Relaxed point defects in BaGa2Se4 (Cccm)

Each is one defect in a periodic cell, named by the atoms that it adds and removes. Nearby atoms may have rearranged, and its site needn't be the most stable one. Unless it was free, the lattice is the bulk crystal's, which may come from another functional.

One interstitial Ga atom (Ba8Ga17Se32, charge +2, atomic moments summing to 0.6 μB), relaxed in r2SCAN+rVV10:
57
Lattice="12.5363 0 0 6.2682 -11.2856 0 6.2682 0 -11.3346" pbc="T T T"
Se 17.238 -10.269 -11.263
Se 23.598 -10.346 -11.328
Ga 18.798 -8.389 -11.291
Ga 18.816 -2.899 -11.28
Ga 9.404 -2.841 -11.332
Se 7.839 -1.018 -11.251
Se 14.018 -0.939 -11.327
Ga 21.886 -8.685 -11.228
Ga 15.728 -2.602 -11.241
Ga 12.54 -5.637 -9.657
Se 13.978 -8.184 -9.52
Se 11.092 -3.093 -9.519
Se 20.342 -8.525 -9.415
Se 17.255 -2.752 -9.416
Ba 12.549 -11.212 -8.437
Ba 9.089 -5.65 -8.395
Ba 15.984 -5.63 -8.395
Ba 12.52 -0.069 -8.441
Se 17.249 -8.533 -7.483
Se 10.96 -8.37 -7.531
Se 14.127 -2.906 -7.527
Se 7.835 -2.742 -7.483
Se 20.354 -10.322 -5.663
Ga 9.399 -8.52 -5.67
Ga 12.539 -8.338 -5.686
Se 14.189 -6.605 -5.724
Se 10.888 -4.679 -5.725
Ga 12.535 -2.943 -5.69
Ga 15.673 -2.775 -5.654
Se 4.715 -0.971 -5.663
Se 11.046 -1 -5.65
Se 14.026 -10.284 -5.648
Ga 15.671 -8.552 -5.644
Ga 18.788 -8.445 -5.616
Se 7.826 -6.641 -5.586
Se 17.248 -4.652 -5.581
Ga 6.283 -2.845 -5.625
Ga 9.401 -2.734 -5.637
Se 17.217 -8.519 -3.778
Se 10.982 -8.431 -3.837
Se 14.076 -2.874 -3.831
Se 7.844 -2.786 -3.779
Ba 12.481 -11.241 -2.852
Ba 15.607 -5.665 -2.893
Ba 9.469 -5.628 -2.896
Ba 12.596 -0.054 -2.851
Se 7.884 -8.478 -1.887
Se 4.659 -2.816 -1.884
Se 14.139 -8.486 -1.771
Se 10.955 -2.814 -1.773
Ga 6.267 -8.448 -0.145
Ga 6.275 -2.835 -0.143
Ga 9.404 -8.446 -0.001
Se 4.635 -6.636 -0.04
Se 10.948 -6.577 -0.008
Se 7.903 -4.651 -0.048
Se 14.129 -4.71 -0.009

Se in place of one Ba atom (Ba7Ga16Se33, charge +2, atomic moments summing to 1.3 μB), relaxed in r2SCAN+rVV10:
56
Lattice="12.5363 0 0 6.2682 -11.2856 0 6.2682 0 -11.3346" pbc="T T T"
Ga 15.69 -8.553 -11.273
Se 10.949 -6.682 -11.308
Se 14.237 -4.603 -11.333
Ga 18.863 -2.743 -11.26
Ga 15.685 -2.642 -11.333
Ga 21.936 -8.556 -11.241
Se 7.851 -0.879 -11.182
Ga 12.605 -8.42 -11.136
Se 23.577 -10.362 -11.021
Se 20.326 -8.419 -9.45
Se 10.993 -2.813 -9.522
Se 14.198 -8.533 -9.373
Se 17.23 -2.552 -9.425
Ba 18.804 -11.283 -8.508
Se 10.969 -11.241 -8.492
Ba 9.419 -5.635 -8.543
Ba 15.689 -5.642 -8.503
Se 10.996 -8.744 -7.603
Se 14.069 -2.853 -7.561
Se 7.935 -2.741 -7.628
Se 17.301 -8.446 -7.497
Se 4.775 -0.916 -5.965
Ga 6.328 -2.892 -5.869
Se 14.155 -10.416 -5.774
Ga 12.63 -8.558 -5.759
Ga 15.669 -2.708 -5.777
Ga 9.437 -8.657 -5.678
Ga 15.724 -8.619 -5.655
Ga 18.851 -8.39 -5.657
Se 7.994 -6.683 -5.7
Se 14.154 -6.711 -5.706
Se 10.948 -4.668 -5.686
Se 17.208 -4.608 -5.722
Ga 12.563 -2.903 -5.658
Ga 9.418 -2.73 -5.723
Se 20.324 -10.364 -5.635
Se 11.048 -0.986 -5.62
Se 11.05 -8.498 -3.905
Se 7.784 -2.839 -3.93
Se 14.181 -2.77 -3.863
Se 17.282 -8.468 -3.81
Ba 6.318 -0.01 -2.893
Ba 9.405 -5.656 -2.838
Ba 15.671 -5.646 -2.845
Ba 12.567 -0.006 -2.764
Se 4.728 -2.824 -1.88
Se 14.199 -8.519 -1.821
Se 11.03 -2.802 -1.787
Se 7.809 -8.495 -1.746
Se 11.067 -10.306 -0.052
Ga 12.564 -8.393 -0.022
Se 10.934 -6.624 -0.01
Se 14.144 -4.587 0.001
Ga 6.288 -2.879 -0.032
Ga 3.153 -2.688 -0.027
Se 7.759 -0.925 -0.033

Se in place of one Ba atom (Ba7Ga16Se33, charge -2), relaxed in r2SCAN+rVV10:
56
Lattice="12.5363 0 0 6.2682 -11.2856 0 6.2682 0 -11.3346" pbc="T T T"
Se 23.577 -10.33 -11.327
Ga 12.568 -8.46 -11.27
Ga 15.674 -8.524 -11.3
Se 10.972 -6.636 -11.329
Se 7.782 -0.956 -11.32
Se 14.148 -0.998 -11.264
Se 17.397 -3.154 -9.687
Se 14.139 -8.559 -9.463
Se 20.399 -8.441 -9.518
Se 11.006 -2.791 -9.521
Ba 18.814 -11.267 -8.463
Ba 15.555 -5.688 -8.454
Ba 9.441 -5.634 -8.508
Se 17.326 -1.424 -7.913
Se 8.073 -2.751 -7.652
Se 10.975 -8.468 -7.535
Se 17.225 -8.45 -7.495
Se 14.063 -2.806 -7.429
Ga 6.166 -2.624 -6.155
Se 14.035 -10.326 -5.733
Se 20.323 -10.257 -5.668
Ga 9.439 -8.496 -5.702
Ga 12.529 -8.432 -5.71
Ga 18.797 -8.364 -5.665
Se 7.866 -6.593 -5.695
Se 17.208 -4.542 -5.744
Ga 9.386 -2.785 -5.685
Ga 15.641 -8.588 -5.638
Se 14.158 -6.637 -5.614
Se 10.928 -4.713 -5.624
Ga 12.517 -2.931 -5.594
Ga 15.666 -2.66 -5.605
Se 11.029 -1.001 -5.609
Se 4.539 -0.753 -5.276
Se 7.687 -2.833 -4.009
Se 17.245 -8.473 -3.812
Se 10.977 -8.434 -3.823
Se 14.066 -2.885 -3.747
Ba 9.337 -5.632 -2.881
Ba 15.831 -5.602 -2.886
Ba 18.869 -11.263 -2.828
Ba 12.739 -11.242 -2.814
Se 10.963 -2.819 -1.958
Se 14.133 -8.359 -1.863
Se 4.782 -2.741 -1.877
Se 7.859 -8.46 -1.829
Ga 12.666 -2.889 -0.221
Se 14.286 -4.655 -0.114
Ga 9.445 -2.801 -0.079
Ga 3.181 -2.661 -0.053
Se 11.094 -10.26 -0.021
Ga 15.723 -8.559 -0.037
Ga 12.567 -8.313 -0.014
Se 10.906 -6.583 -0.003
Se 7.888 -4.679 -0.038
Ga 6.303 -2.874 -0.015

Se in place of one Ba atom (Ba7Ga16Se33, charge -4), loosely relaxed in r2SCAN+rVV10:
56
Lattice="12.5363 0 0 6.2682 -11.2856 0 6.2682 0 -11.3346" pbc="T T T"
Ga 15.696 -8.528 -11.312
Ga 12.591 -8.448 -11.297
Se 14.234 -4.703 -11.325
Se 14.127 -0.971 -11.319
Se 17.381 -2.907 -9.586
Se 14.15 -8.477 -9.473
Se 20.422 -8.472 -9.544
Se 11.016 -2.821 -9.524
Ba 9.451 -5.64 -8.535
Ba 15.701 -5.613 -8.459
Ba 12.595 -0.017 -8.492
Se 8.116 -2.814 -7.714
Se 10.929 -8.473 -7.557
Se 17.192 -8.46 -7.557
Se 14.048 -2.849 -7.461
Se 17.207 -1.144 -7.496
Ga 6.259 -2.555 -6.026
Se 14.009 -10.363 -5.782
Ga 12.509 -8.446 -5.752
Se 20.235 -10.191 -5.691
Ga 15.611 -8.608 -5.688
Ga 9.401 -8.468 -5.703
Ga 18.746 -8.303 -5.713
Se 14.141 -6.655 -5.688
Se 7.842 -6.544 -5.704
Se 10.926 -4.766 -5.661
Se 17.176 -4.564 -5.678
Ga 9.379 -2.823 -5.712
Se 11.048 -1.035 -5.665
Ga 12.504 -2.985 -5.634
Ga 15.67 -2.667 -5.624
Se 4.128 -0.568 -5.06
Se 17.205 -8.483 -3.847
Se 10.976 -8.423 -3.838
Se 13.998 -2.973 -3.764
Se 7.97 -2.852 -3.793
Ba 9.381 -5.623 -2.858
Ba 15.761 -5.63 -2.917
Ba 6.453 -0.058 -2.902
Ba 12.612 -0.023 -2.866
Se 7.88 -8.466 -1.858
Se 14.151 -8.443 -1.9
Se 4.803 -2.827 -1.908
Se 10.992 -2.827 -1.924
Ga 15.745 -8.596 -0.069
Se 14.27 -4.663 -0.091
Ga 12.643 -2.868 -0.128
Ga 3.208 -2.694 -0.079
Se 11.102 -10.292 -0.043
Se 17.351 -10.348 0
Ga 12.588 -8.36 -0.047
Se 4.692 -6.647 -0.049
Se 10.959 -6.598 -0.019
Ga 6.333 -2.918 -0.019
Ga 9.481 -2.758 -0.033
Se 1.577 -0.952 -0.039

Se in place of one Ba atom (Ba7Ga16Se33, charge +3, atomic moments summing to 0.7 μB), relaxed in r2SCAN+rVV10:
56
Lattice="12.5363 0 0 6.2682 -11.2856 0 6.2682 0 -11.3346" pbc="T T T"
Ga 18.787 -8.508 -11.312
Ga 12.476 -8.352 -11.322
Se 17.032 -6.835 -11.323
Se 10.872 -6.628 -11.268
Se 14.143 -4.733 -11.327
Ga 18.781 -2.903 -11.286
Ga 15.651 -2.788 -11.293
Se 7.748 -0.982 -11.212
Ga 21.902 -8.555 -11.113
Se 23.631 -10.318 -10.811
Se 10.945 -2.841 -9.535
Se 17.207 -2.685 -9.477
Se 14.048 -8.53 -9.411
Se 20.254 -8.431 -9.383
Ba 9.225 -5.516 -8.547
Ba 15.803 -5.528 -8.513
Ba 12.531 -0.068 -8.523
Se 12.485 -10.212 -8.323
Se 17.334 -8.422 -7.601
Se 14.124 -2.821 -7.556
Se 7.923 -2.607 -7.642
Se 11.054 -8.444 -7.473
Se 13.966 -10.245 -6.022
Ga 6.319 -2.761 -5.861
Se 4.81 -0.843 -5.904
Ga 15.722 -8.484 -5.848
Ga 9.44 -2.749 -5.782
Ga 15.721 -2.63 -5.767
Ga 18.829 -8.493 -5.699
Se 8.021 -6.795 -5.686
Se 14.214 -6.553 -5.697
Se 10.942 -4.7 -5.736
Se 17.26 -4.543 -5.711
Ga 12.572 -2.936 -5.684
Se 11.067 -1.006 -5.659
Se 20.316 -10.459 -5.613
Ga 9.396 -8.774 -5.454
Ga 12.6 -8.241 -5.505
Se 7.834 -2.836 -3.964
Se 17.174 -8.579 -3.916
Se 14.176 -2.817 -3.884
Se 11.041 -8.501 -3.728
Ba 6.305 -0.112 -2.904
Ba 15.716 -5.673 -2.847
Ba 9.367 -5.623 -2.84
Ba 12.47 -0.119 -2.763
Se 4.695 -2.857 -1.879
Se 7.718 -8.553 -1.833
Se 10.961 -2.882 -1.816
Se 14.198 -8.611 -1.736
Se 11.043 -10.488 -0.058
Ga 9.392 -8.823 -0.143
Se 14.127 -4.671 -0.078
Ga 6.255 -2.965 -0.034
Ga 3.104 -2.734 -0.029
Se 7.751 -1.036 -0.038

Se in place of one Ba atom (Ba7Ga16Se33, charge +1, atomic moments summing to 0.6 μB), relaxed in r2SCAN+rVV10:
56
Lattice="12.5363 0 0 6.2682 -11.2856 0 6.2682 0 -11.3346" pbc="T T T"
Ga 15.684 -8.549 -11.293
Se 10.933 -6.67 -11.289
Se 14.239 -4.6 -11.329
Ga 18.874 -2.734 -11.304
Se 7.859 -0.873 -11.285
Ga 21.933 -8.563 -11.22
Ga 12.602 -8.395 -11.142
Se 23.584 -10.35 -11.033
Se 10.991 -2.813 -9.522
Se 14.198 -8.534 -9.385
Se 20.32 -8.413 -9.436
Se 17.248 -2.555 -9.444
Se 10.98 -11.261 -8.491
Ba 18.798 -11.282 -8.505
Ba 9.409 -5.622 -8.521
Ba 15.688 -5.645 -8.498
Se 10.999 -8.744 -7.583
Se 14.071 -2.851 -7.561
Se 7.94 -2.728 -7.64
Se 17.294 -8.447 -7.487
Se 4.785 -0.935 -5.965
Ga 6.34 -2.897 -5.884
Ga 15.674 -2.722 -5.78
Se 14.161 -10.418 -5.73
Ga 9.435 -8.654 -5.666
Ga 12.631 -8.572 -5.741
Ga 18.847 -8.404 -5.652
Se 7.986 -6.689 -5.69
Se 14.147 -6.708 -5.701
Se 10.954 -4.685 -5.665
Se 17.212 -4.617 -5.717
Ga 12.562 -2.911 -5.651
Ga 9.423 -2.756 -5.747
Se 20.321 -10.368 -5.635
Ga 15.714 -8.604 -5.642
Se 11.052 -0.999 -5.64
Se 11.041 -8.51 -3.887
Se 7.791 -2.853 -3.939
Se 14.186 -2.78 -3.863
Se 17.28 -8.46 -3.799
Ba 6.321 -0.014 -2.888
Ba 18.826 -11.281 -2.78
Ba 9.411 -5.655 -2.841
Ba 15.678 -5.65 -2.841
Se 4.74 -2.83 -1.882
Se 7.797 -8.465 -1.758
Se 14.194 -8.515 -1.803
Se 11.013 -2.791 -1.803
Se 11.06 -10.299 -0.045
Ga 12.554 -8.383 -0.006
Se 10.932 -6.614 -0.016
Se 14.147 -4.585 0
Ga 6.289 -2.882 -0.026
Ga 3.155 -2.681 -0.024
Ga 9.418 -2.634 0.001
Se 7.76 -0.921 -0.026

Se in place of one Ba atom (Ba7Ga16Se33, charge -1, atomic moments summing to 0.7 μB), loosely relaxed in r2SCAN+rVV10:
56
Lattice="12.5363 0 0 6.2682 -11.2856 0 6.2682 0 -11.3346" pbc="T T T"
Ga 15.668 -8.512 -11.277
Ga 12.574 -8.391 -11.299
Se 17.191 -6.567 -11.295
Se 14.215 -4.634 -11.331
Se 20.43 -4.578 -11.299
Ga 18.89 -2.728 -11.301
Se 7.835 -0.866 -11.266
Se 14.104 -8.509 -9.462
Se 20.402 -8.432 -9.524
Se 11 -2.793 -9.497
Se 17.221 -2.611 -9.447
Se 17.142 -0.31 -8.65
Ba 9.451 -5.653 -8.502
Ba 12.648 -0.002 -8.494
Ba 15.617 -5.704 -8.447
Se 10.962 -8.683 -7.595
Se 17.26 -8.501 -7.493
Se 14.129 -2.864 -7.473
Se 7.872 -2.826 -7.546
Ga 12.563 -8.576 -5.775
Se 14.1 -10.426 -5.736
Ga 9.436 -8.601 -5.724
Ga 18.813 -8.399 -5.651
Se 7.931 -6.664 -5.691
Se 14.13 -6.729 -5.679
Se 10.955 -4.723 -5.66
Se 17.216 -4.701 -5.672
Ga 6.318 -2.916 -5.726
Ga 9.407 -2.8 -5.71
Se 11.048 -1.035 -5.66
Se 20.319 -10.335 -5.648
Ga 15.668 -8.644 -5.645
Ga 12.554 -2.942 -5.644
Ga 15.699 -2.781 -5.617
Se 4.775 -1.035 -5.616
Se 10.998 -8.516 -3.889
Se 17.253 -8.48 -3.807
Se 7.861 -2.879 -3.836
Se 14.106 -2.869 -3.788
Ba 6.319 -0.001 -2.875
Ba 18.874 -11.281 -2.826
Ba 9.449 -5.682 -2.849
Ba 15.682 -5.653 -2.845
Se 14.086 -8.41 -1.88
Se 4.723 -2.824 -1.859
Se 7.875 -8.443 -1.832
Se 11.023 -2.816 -1.799
Se 17.297 -10.268 -0.103
Ga 15.681 -8.517 -0.062
Se 11.067 -10.255 -0.006
Ga 12.551 -8.33 -0.007
Se 4.671 -6.603 -0.018
Ga 6.272 -2.902 -0.012
Ga 3.151 -2.652 -0.01
Ga 9.398 -2.683 -0.036
Se 7.767 -0.952 -0.033

Se in place of one Ga atom (Ba8Ga15Se33, charge +3), loosely relaxed in r2SCAN+rVV10:
56
Lattice="12.5363 0 0 6.2682 -11.2856 0 6.2682 0 -11.3346" pbc="T T T"
Se 23.734 -9.958 -11.332
Ga 15.954 -8.567 -11.324
Ga 21.862 -8.352 -11.318
Se 12.758 -8.167 -11.257
Se 10.398 -6.143 -11.32
Ga 18.627 -2.597 -11.314
Se 7.818 -1.023 -11.328
Se 14.338 -8.626 -9.465
Se 20.389 -8.464 -9.453
Se 10.99 -2.826 -9.483
Se 17.226 -2.836 -9.467
Ba 15.668 -5.627 -8.466
Ba 12.552 -0.041 -8.509
Ba 6.219 -0.032 -8.381
Ba 9.323 -5.594 -8.261
Se 17.074 -8.532 -7.575
Se 10.926 -8.458 -7.516
Se 7.846 -2.763 -7.502
Se 14.101 -2.83 -7.542
Se 17.211 -4.651 -5.75
Se 20.255 -10.326 -5.721
Ga 9.31 -8.547 -5.698
Ga 15.575 -8.549 -5.671
Ga 18.701 -8.445 -5.703
Se 14.042 -6.645 -5.719
Ga 6.275 -2.875 -5.662
Ga 12.541 -2.89 -5.691
Ga 15.661 -2.746 -5.701
Se 11.009 -0.978 -5.698
Se 13.975 -10.316 -5.643
Ga 12.439 -8.417 -5.638
Se 7.755 -6.66 -5.621
Se 10.929 -4.656 -5.607
Ga 9.399 -2.737 -5.639
Se 4.727 -0.977 -5.639
Se 10.797 -8.549 -3.793
Se 17.17 -8.52 -3.846
Se 7.829 -2.847 -3.804
Se 14.102 -2.816 -3.842
Ba 15.659 -5.625 -3.087
Ba 12.521 -0.054 -2.951
Ba 9.398 -5.646 -2.882
Ba 6.305 -0.043 -2.854
Se 14.167 -8.489 -1.886
Se 10.999 -2.88 -1.854
Se 4.744 -2.836 -1.877
Se 7.984 -8.586 -1.767
Se 11.166 -10.367 -0.026
Ga 12.635 -8.389 -0.023
Se 11.015 -6.596 -0.011
Se 14.57 -4.934 -0.031
Se 7.863 -4.771 -0.009
Ga 6.276 -2.943 -0.004
Ga 9.362 -2.855 -0.01
Ga 3.237 -2.761 -0.022
Se 7.836 -1.041 -0.009

Se in place of one Ga atom (Ba8Ga15Se33, charge +2, atomic moments summing to 0.7 μB), relaxed in r2SCAN+rVV10:
56
Lattice="12.5363 0 0 6.2682 -11.2856 0 6.2682 0 -11.3346" pbc="T T T"
Ga 15.805 -8.569 -11.322
Ga 21.804 -8.375 -11.327
Se 12.595 -8.192 -11.288
Se 10.601 -6.341 -11.331
Ga 18.847 -2.939 -11.332
Se 20.324 -8.428 -9.462
Se 17.296 -2.889 -9.494
Se 11.024 -2.82 -9.489
Se 14.237 -8.588 -9.438
Ba 15.684 -5.605 -8.456
Ba 12.55 -0.025 -8.509
Ba 9.334 -5.583 -8.357
Ba 6.234 -0.077 -8.444
Se 10.93 -8.468 -7.527
Se 17.124 -8.504 -7.544
Se 7.859 -2.779 -7.498
Se 14.13 -2.805 -7.535
Se 13.989 -10.315 -5.665
Se 20.265 -10.322 -5.687
Ga 15.599 -8.551 -5.663
Ga 9.33 -8.55 -5.698
Ga 12.458 -8.412 -5.653
Ga 18.724 -8.424 -5.681
Se 14.069 -6.641 -5.696
Se 10.945 -4.654 -5.652
Se 17.216 -4.656 -5.698
Ga 6.291 -2.884 -5.655
Ga 12.559 -2.884 -5.696
Ga 15.688 -2.737 -5.691
Se 4.758 -0.973 -5.65
Se 11.025 -0.973 -5.69
Se 7.795 -6.647 -5.642
Ga 9.417 -2.736 -5.645
Se 10.838 -8.526 -3.807
Se 17.181 -8.505 -3.824
Se 7.851 -2.829 -3.807
Se 14.119 -2.81 -3.846
Ba 15.633 -5.601 -2.989
Ba 9.423 -5.618 -2.887
Ba 12.521 -0.086 -2.899
Ba 6.298 -0.035 -2.843
Se 14.082 -8.444 -1.88
Se 4.774 -2.831 -1.864
Se 7.901 -8.552 -1.823
Se 11.043 -2.902 -1.849
Se 11.073 -10.35 -0.02
Se 17.345 -10.057 -0.004
Ga 12.539 -8.379 -0.016
Se 10.915 -6.611 -0.005
Se 7.909 -4.725 -0.007
Se 14.34 -4.71 -0.017
Ga 6.32 -2.918 -0.003
Ga 9.455 -2.82 -0.009
Ga 3.236 -2.716 -0.017
Se 1.522 -1.018 0
Se 7.883 -1.01 -0.002

Ba in place of one Se atom (Ba9Ga16Se31, charge +2), loosely relaxed in r2SCAN+rVV10:
56
Lattice="12.5363 0 0 6.2682 -11.2856 0 6.2682 0 -11.3346" pbc="T T T"
Se 17.095 -10.292 -11.313
Se 23.627 -10.301 -11.281
Ga 15.323 -8.583 -11.301
Ga 12.785 -8.497 -11.31
Se 16.939 -6.7 -11.318
Se 20.327 -4.698 -11.254
Ga 18.735 -2.85 -11.32
Ga 9.361 -2.793 -11.266
Se 7.772 -0.999 -11.267
Ga 21.959 -8.568 -11.248
Se 11.045 -6.694 -11.216
Se 20.249 -8.422 -9.478
Se 11.015 -2.954 -9.478
Se 17.116 -2.759 -9.502
Ba 13.285 -5.869 -8.592
Ba 12.474 -0.047 -8.555
Ba 9.384 -5.682 -8.525
Ba 18.18 -5.668 -8.493
Ba 6.213 -0.044 -8.465
Se 11.045 -8.421 -7.564
Se 17.107 -8.584 -7.535
Se 7.727 -2.938 -7.524
Se 14.111 -2.847 -7.538
Se 20.317 -10.363 -5.77
Ga 9.362 -8.57 -5.76
Se 7.791 -6.676 -5.786
Se 10.933 -4.726 -5.767
Se 13.998 -10.351 -5.66
Ga 18.734 -8.513 -5.701
Ga 12.515 -2.894 -5.699
Ga 9.366 -2.818 -5.716
Ga 15.625 -2.828 -5.658
Se 4.703 -1.051 -5.654
Se 10.956 -1.029 -5.725
Ga 15.623 -8.591 -5.632
Ga 12.511 -8.425 -5.586
Se 14.137 -6.658 -5.579
Se 17.143 -4.732 -5.558
Ga 6.222 -2.952 -5.578
Se 10.863 -8.523 -3.861
Se 17.206 -8.518 -3.83
Se 14.039 -2.897 -3.834
Se 7.853 -2.845 -3.825
Ba 9.385 -5.7 -2.917
Ba 12.532 -0.034 -2.854
Ba 6.174 -0.019 -2.822
Ba 15.646 -5.708 -2.739
Se 7.777 -8.486 -2.091
Se 10.964 -2.852 -1.865
Se 14.094 -8.511 -1.756
Se 4.577 -2.84 -1.842
Se 7.875 -4.664 -0.153
Ga 6.224 -2.92 -0.1
Ga 9.359 -2.734 -0.066
Ga 12.382 -8.423 -0.031
Se 7.705 -0.991 -0.047

Ba in place of one Se atom (Ba9Ga16Se31, charge +4), loosely relaxed in r2SCAN+rVV10:
56
Lattice="12.5363 0 0 6.2682 -11.2856 0 6.2682 0 -11.3346" pbc="T T T"
Se 17.267 -10.453 -11.323
Ga 21.881 -8.672 -11.252
Ga 18.84 -8.534 -11.306
Ga 15.679 -2.723 -11.313
Se 7.851 -0.993 -11.327
Se 14.261 -4.752 -11.247
Se 10.932 -2.987 -9.488
Se 17.256 -2.66 -9.491
Se 20.339 -8.613 -9.421
Ba 12.517 -11.236 -8.508
Ba 12.593 -5.674 -8.536
Ba 8.804 -5.642 -8.469
Ba 12.626 -0.167 -8.455
Ba 16.496 -5.562 -8.371
Se 11.005 -8.397 -7.523
Se 14.245 -2.982 -7.5
Se 7.803 -2.726 -7.524
Se 17.341 -8.612 -7.423
Se 14.288 -6.662 -5.809
Se 10.892 -4.718 -5.809
Se 20.467 -10.362 -5.657
Se 14.066 -10.339 -5.681
Ga 15.716 -8.642 -5.676
Ga 12.594 -8.403 -5.651
Ga 12.578 -2.984 -5.689
Ga 9.427 -2.717 -5.741
Se 4.728 -0.997 -5.664
Se 11.116 -1.038 -5.71
Ga 9.457 -8.518 -5.615
Ga 18.898 -8.519 -5.57
Se 7.862 -6.666 -5.561
Ga 6.327 -2.838 -5.6
Ga 15.745 -2.842 -5.564
Se 17.344 -4.688 -5.436
Se 11.051 -8.415 -3.798
Se 14.085 -2.986 -3.82
Se 7.956 -2.767 -3.832
Se 17.299 -8.573 -3.711
Ba 9.472 -5.553 -2.883
Ba 12.643 -0.211 -2.908
Ba 6.272 -0.086 -2.857
Ba 15.569 -5.727 -2.82
Se 7.893 -8.501 -2.106
Se 4.717 -2.967 -1.858
Se 14.117 -8.58 -1.804
Se 10.95 -2.819 -1.828
Ga 5.762 -8.387 -1.091
Ga 9.642 -8.672 -0.562
Se 17.349 -10.337 -0.12
Se 14.05 -4.699 -0.053
Ga 3.119 -2.842 -0.052
Se 10.907 -6.759 -0.041
Se 4.584 -6.656 -0.007
Ga 6.263 -3.018 -0.026
Ga 12.536 -2.841 -0.017
Se 7.706 -1.062 -0.004

Ba in place of one Se atom (Ba9Ga16Se31, charge -2), relaxed in r2SCAN+rVV10:
56
Lattice="12.5363 0 0 6.2682 -11.2856 0 6.2682 0 -11.3346" pbc="T T T"
Se 7.911 -1.012 -11.31
Se 10.755 -6.652 -11.229
Se 14.313 -4.74 -11.217
Ga 12.575 -8.59 -10.847
Ga 15.488 -8.278 -10.769
Se 20.193 -8.567 -9.622
Se 11.023 -3.059 -9.479
Se 17.344 -2.701 -9.523
Ba 12.459 -11.103 -8.563
Ba 8.871 -5.747 -8.569
Ba 16.597 -5.71 -8.566
Ba 12.556 -0.132 -8.624
Ba 12.712 -6.234 -8.451
Se 10.528 -8.582 -7.809
Se 17.274 -8.753 -7.597
Se 14.232 -3.018 -7.57
Se 7.932 -2.669 -7.563
Se 14.819 -6.375 -5.93
Se 13.876 -10.177 -5.759
Ga 15.629 -8.607 -5.787
Se 10.921 -4.805 -5.782
Se 20.322 -10.468 -5.727
Ga 9.361 -8.65 -5.731
Ga 18.759 -8.602 -5.701
Ga 12.358 -7.943 -5.679
Se 7.752 -6.747 -5.661
Ga 12.64 -3.07 -5.712
Ga 15.793 -2.867 -5.689
Ga 9.51 -2.765 -5.739
Ga 6.426 -2.739 -5.655
Se 11.212 -1.102 -5.697
Se 4.739 -0.97 -5.716
Se 17.501 -4.602 -5.596
Se 17.169 -8.682 -3.893
Se 14.188 -2.964 -3.864
Se 10.694 -8.624 -3.765
Se 8.018 -2.727 -3.837
Ba 12.484 -11.22 -2.879
Ba 15.829 -5.789 -2.883
Ba 18.956 -11.225 -2.754
Ba 9.282 -5.828 -2.829
Se 14.134 -8.518 -1.939
Se 4.805 -2.935 -1.861
Se 11.004 -2.833 -1.897
Se 7.722 -8.424 -1.552
Se 11.131 -6.458 -0.266
Ga 12.425 -8.431 -0.178
Se 17.115 -10.497 -0.097
Se 14.151 -4.675 -0.149
Ga 12.596 -2.861 -0.084
Se 7.771 -1.077 -0.062
Se 10.927 -10.285 -0.039
Ga 15.636 -8.641 -0.019
Ga 6.34 -3.03 -0.003
Ga 3.205 -2.854 -0.034
Ga 9.491 -2.734 -0.018

Ba in place of one Se atom (Ba9Ga16Se31, charge +3, atomic moments summing to 0.5 μB), relaxed in r2SCAN+rVV10:
56
Lattice="12.5363 0 0 6.2682 -11.2856 0 6.2682 0 -11.3346" pbc="T T T"
Se 17.164 -10.351 -11.333
Se 23.59 -10.309 -11.289
Ga 18.729 -2.855 -11.302
Ga 9.352 -2.786 -11.261
Se 7.755 -0.993 -11.262
Ga 21.915 -8.561 -11.242
Se 10.994 -6.654 -11.236
Se 20.319 -4.697 -11.24
Se 20.252 -8.426 -9.457
Se 11.008 -2.961 -9.469
Se 17.103 -2.769 -9.489
Ba 9.369 -5.669 -8.494
Ba 13.197 -5.727 -8.529
Ba 18.151 -5.661 -8.458
Ba 12.503 -0.068 -8.524
Ba 6.18 -0.076 -8.434
Se 11.053 -8.411 -7.556
Se 17.127 -8.603 -7.524
Se 7.716 -2.941 -7.523
Se 14.137 -2.803 -7.514
Se 7.794 -6.678 -5.761
Se 10.949 -4.71 -5.777
Se 14.01 -10.351 -5.669
Se 20.333 -10.364 -5.733
Ga 9.378 -8.567 -5.748
Ga 18.745 -8.522 -5.689
Ga 12.519 -2.867 -5.696
Ga 9.367 -2.806 -5.733
Se 10.948 -1.013 -5.731
Ga 15.637 -8.596 -5.63
Ga 12.527 -8.424 -5.586
Se 14.155 -6.661 -5.587
Ga 6.225 -2.95 -5.567
Ga 15.635 -2.817 -5.623
Se 4.709 -1.045 -5.625
Se 17.145 -4.725 -5.533
Se 10.879 -8.513 -3.849
Se 17.217 -8.526 -3.816
Se 14.028 -2.902 -3.821
Se 7.873 -2.84 -3.83
Ba 9.423 -5.642 -2.946
Ba 12.487 -0.103 -2.881
Ba 15.617 -5.689 -2.755
Ba 6.226 -0.046 -2.843
Se 7.779 -8.501 -2.066
Se 14.098 -8.513 -1.77
Se 10.952 -2.864 -1.842
Se 4.566 -2.84 -1.836
Ga 9.26 -8.627 -0.18
Ga 6.305 -8.459 -0.182
Se 7.859 -4.701 -0.146
Ga 6.211 -2.943 -0.098
Ga 12.43 -8.435 -0.024
Se 10.711 -6.705 -0.01
Ga 9.34 -2.769 -0.045
Se 7.701 -1.019 -0.035
